Relaxed point defects in Zr2CuN (P63/mmc)

Each is one defect in a periodic cell, named by the atoms that it adds and removes. Nearby atoms may have rearranged, and its site needn't be the most stable one. Unless it was free, the lattice is the bulk crystal's, which may come from another functional.

One interstitial He atom (Cu6HeN6Zr12), relaxed in r2SCAN with the lattice free:
25
Lattice="4.9455 2.8212 -0.0001 0.0155 5.6146 0 0.0001 0.0001 13.5846" pbc="T T T"
N 1.739 2.855 0.115
N 0.085 5.615 0.15
N 3.357 5.578 0.178
Zr 3.393 7.517 1.323
Zr 0.053 1.874 1.362
Zr 1.737 4.627 1.535
Cu 1.728 2.234 3.497
Cu 3.741 3.625 3.497
Cu 4.704 6.533 3.497
Zr 1.737 4.627 5.458
Zr 0.053 1.874 5.632
Zr 3.393 7.517 5.671
N 0.085 5.615 6.844
N 3.357 5.578 6.816
N 1.739 2.855 6.879
Zr 0.101 3.74 8.084
Zr 1.723 6.526 8.056
Zr 3.361 3.823 8.221
Cu 0.553 2.033 10.289
He 3.314 3.174 10.289
Cu 1.18 4.929 10.289
Cu 3.366 6.085 10.289
Zr 3.361 3.823 12.358
Zr 0.101 3.74 12.494
Zr 1.723 6.526 12.522
